Relaxed structures from a DFT study of the etch step (*Si)2(*SiF)Si• + CCl4(g) → (*Si)2(*SiF)SiCl + CCl3(g) (the dangling bond taking Cl from CCl4) on Si(100)-(2×1), with one F on each dimer atom

They can include metastable forms and reference structures, such as a clean host or a free molecule. Learned potentials proposed many of the starting structures, and made any amorphous part.

A slab (CCl4F7H16Si56, net moment 1 μB), relaxed in r2SCAN+rVV10 with the first 32 atoms held:
84
Lattice="10.8715 0 0 0 10.8715 0 0 0 27.5" pbc="T T F"
H 0.806 0.806 6.004
H 6.24 0.804 6
H 1.912 1.912 6.004
H 7.35 1.914 6
H 3.523 3.523 6.004
H 8.957 3.522 6
H 4.63 4.63 6.004
H 10.068 4.632 6
H 0.804 6.24 6
H 6.241 6.241 6.004
H 1.914 7.35 6
H 7.348 7.348 6.004
H 3.522 8.957 6
H 8.959 8.959 6.004
H 4.632 10.068 6
H 10.066 10.066 6.004
Si 0 0 6.927
Si 5.436 0 6.927
Si 2.718 2.718 6.927
Si 8.154 2.718 6.927
Si 0 5.436 6.927
Si 5.436 5.436 6.927
Si 2.718 8.154 6.927
Si 8.154 8.154 6.927
Si 4.077 1.359 8.286
Si 9.513 1.359 8.286
Si 1.359 4.077 8.286
Si 6.795 4.077 8.286
Si 4.077 6.795 8.286
Si 9.513 6.795 8.286
Si 1.359 9.513 8.286
Si 6.795 9.513 8.286
Si 8.132 0.021 9.643
Si 5.45 2.702 9.645
Si 10.852 2.737 9.641
Si 8.178 5.415 9.641
Si 2.699 5.456 9.645
Si 0.02 8.133 9.642
Si 5.417 8.173 9.642
Si 2.74 10.849 9.641
Si 1.357 1.354 10.924
Si 4.072 4.079 10.941
Si 6.8 6.796 10.925
Si 9.51 9.51 10.927
Si 6.789 1.362 11.068
Si 9.516 4.077 11.07
Si 1.36 6.796 11.07
Si 4.079 9.512 11.07
Si 0 10.866 12.248
Si 2.702 2.717 12.26
Si 5.44 5.443 12.257
Si 8.15 8.157 12.256
Si 5.431 0.004 12.463
Si 8.149 2.722 12.455
Si 0.003 5.438 12.465
Si 2.717 8.156 12.463
Si 9.566 1.301 13.706
Si 4.008 1.417 13.727
Si 1.412 4.025 13.742
Si 6.744 4.142 13.729
Si 4.138 6.747 13.727
Si 9.455 6.854 13.724
Si 6.849 9.462 13.729
Si 1.304 9.575 13.729
Si 2.203 0.514 14.939
Si 0.479 2.217 14.928
Si 4.93 3.227 14.916
Si 3.243 4.924 14.885
Si 7.655 5.946 14.934
Si 5.94 7.658 14.935
Si 10.366 8.662 14.919
Si 8.658 10.376 14.925
F 2.594 0.127 16.446
F 0.013 2.575 16.421
F 5.326 2.811 16.415
F 8.05 5.561 16.44
F 5.551 8.041 16.443
F 10.756 8.261 16.426
F 8.277 10.77 16.431
Cl 0.869 5.601 17.615
Cl 2.71 3.376 18.028
C 1.517 4.449 18.807
Cl 0.203 3.488 19.478
Cl 2.326 5.353 20.094

A slab (CCl4F7H16Si56, net moment 1 μB), relaxed in r2SCAN+rVV10 with the first 32 atoms held:
84
Lattice="10.8715 0 0 0 10.8715 0 0 0 27.5" pbc="T T F"
H 0.806 0.806 6.004
H 6.24 0.804 6
H 1.912 1.912 6.004
H 7.35 1.914 6
H 3.523 3.523 6.004
H 8.957 3.522 6
H 4.63 4.63 6.004
H 10.068 4.632 6
H 0.804 6.24 6
H 6.241 6.241 6.004
H 1.914 7.35 6
H 7.348 7.348 6.004
H 3.522 8.957 6
H 8.959 8.959 6.004
H 4.632 10.068 6
H 10.066 10.066 6.004
Si 0 0 6.927
Si 5.436 0 6.927
Si 2.718 2.718 6.927
Si 8.154 2.718 6.927
Si 0 5.436 6.927
Si 5.436 5.436 6.927
Si 2.718 8.154 6.927
Si 8.154 8.154 6.927
Si 4.077 1.359 8.286
Si 9.513 1.359 8.286
Si 1.359 4.077 8.286
Si 6.795 4.077 8.286
Si 4.077 6.795 8.286
Si 9.513 6.795 8.286
Si 1.359 9.513 8.286
Si 6.795 9.513 8.286
Si 8.132 0.022 9.643
Si 5.45 2.705 9.646
Si 10.853 2.735 9.643
Si 8.176 5.415 9.638
Si 2.699 5.455 9.645
Si 0.022 8.134 9.643
Si 5.415 8.174 9.642
Si 2.738 10.847 9.639
Si 1.358 1.349 10.926
Si 4.075 4.083 10.944
Si 6.798 6.795 10.921
Si 9.515 9.515 10.928
Si 6.79 1.362 11.068
Si 9.514 4.077 11.066
Si 1.363 6.797 11.071
Si 4.072 9.509 11.071
Si 8.154 8.154 12.245
Si 10.87 -0.001 12.261
Si 2.709 2.712 12.255
Si 5.435 5.455 12.264
Si 5.425 0.005 12.456
Si 8.149 2.725 12.457
Si 0.001 5.438 12.457
Si 2.715 8.154 12.475
Si 9.565 1.313 13.723
Si 4.011 1.414 13.732
Si 1.413 4.021 13.72
Si 6.735 4.14 13.725
Si 4.135 6.75 13.75
Si 9.454 6.851 13.718
Si 6.846 9.459 13.706
Si 1.292 9.564 13.743
Si 2.204 0.503 14.935
Si 0.496 2.225 14.933
Si 4.921 3.232 14.92
Si 3.23 4.918 14.878
Si 7.655 5.939 14.925
Si 5.958 7.661 14.936
Si 10.335 8.665 14.927
Si 8.638 10.382 14.912
F 2.595 0.096 16.44
F 0.104 2.627 16.439
F 5.324 2.846 16.425
F 8.05 5.551 16.432
F 8.245 10.767 16.419
F 5.655 8.082 16.453
F 10.643 8.29 16.455
Cl 2.702 7.934 17.497
Cl 1.251 5.424 17.721
Cl 4.111 5.504 18.22
C 2.583 6.405 18.379
Cl 2.276 6.73 20.084

A slab (ClF7H16Si56), relaxed in r2SCAN+rVV10 with the first 32 atoms held:
80
Lattice="10.8715 0 0 0 10.8715 0 0 0 27.5" pbc="T T F"
H 0.806 0.806 6.004
H 6.24 0.804 6
H 1.912 1.912 6.004
H 7.35 1.914 6
H 3.523 3.523 6.004
H 8.957 3.522 6
H 4.63 4.63 6.004
H 10.068 4.632 6
H 0.804 6.24 6
H 6.241 6.241 6.004
H 1.914 7.35 6
H 7.348 7.348 6.004
H 3.522 8.957 6
H 8.959 8.959 6.004
H 4.632 10.068 6
H 10.066 10.066 6.004
Si 0 0 6.927
Si 5.436 0 6.927
Si 2.718 2.718 6.927
Si 8.154 2.718 6.927
Si 0 5.436 6.927
Si 5.436 5.436 6.927
Si 2.718 8.154 6.927
Si 8.154 8.154 6.927
Si 4.077 1.359 8.286
Si 9.513 1.359 8.286
Si 1.359 4.077 8.286
Si 6.795 4.077 8.286
Si 4.077 6.795 8.286
Si 9.513 6.795 8.286
Si 1.359 9.513 8.286
Si 6.795 9.513 8.286
Si 8.134 0.02 9.644
Si 5.455 2.698 9.642
Si 10.851 2.738 9.643
Si 8.175 5.416 9.642
Si 2.698 5.456 9.643
Si 0.019 8.135 9.643
Si 5.416 8.174 9.643
Si 2.738 10.851 9.642
Si 1.358 1.356 10.927
Si 4.076 4.076 10.929
Si 6.797 6.795 10.928
Si 9.512 9.513 10.932
Si 6.794 1.36 11.07
Si 9.512 4.077 11.07
Si 1.357 6.795 11.069
Si 4.077 9.513 11.07
Si -0.001 0.001 12.259
Si 2.715 2.715 12.252
Si 5.438 5.438 12.252
Si 8.153 8.153 12.26
Si 5.434 0.003 12.463
Si 8.151 2.72 12.463
Si -0.001 5.437 12.462
Si 2.716 8.154 12.461
Si 9.568 1.305 13.728
Si 4.017 1.418 13.728
Si 1.416 4.019 13.721
Si 6.735 4.137 13.728
Si 4.134 6.737 13.719
Si 9.456 6.85 13.732
Si 6.848 9.457 13.729
Si 1.302 9.569 13.73
Si 2.212 0.505 14.932
Si 0.501 2.22 14.934
Si 4.922 3.231 14.928
Si 3.212 4.942 14.929
Si 7.647 5.94 14.935
Si 5.933 7.651 14.932
Si 10.368 8.657 14.933
Si 8.656 10.37 14.93
F 2.603 0.116 16.436
F 0.11 2.611 16.437
F 5.306 2.848 16.435
F 8.034 5.549 16.439
F 5.54 8.041 16.435
F 10.756 8.27 16.439
F 8.265 10.76 16.434
Cl 2.705 5.449 16.858
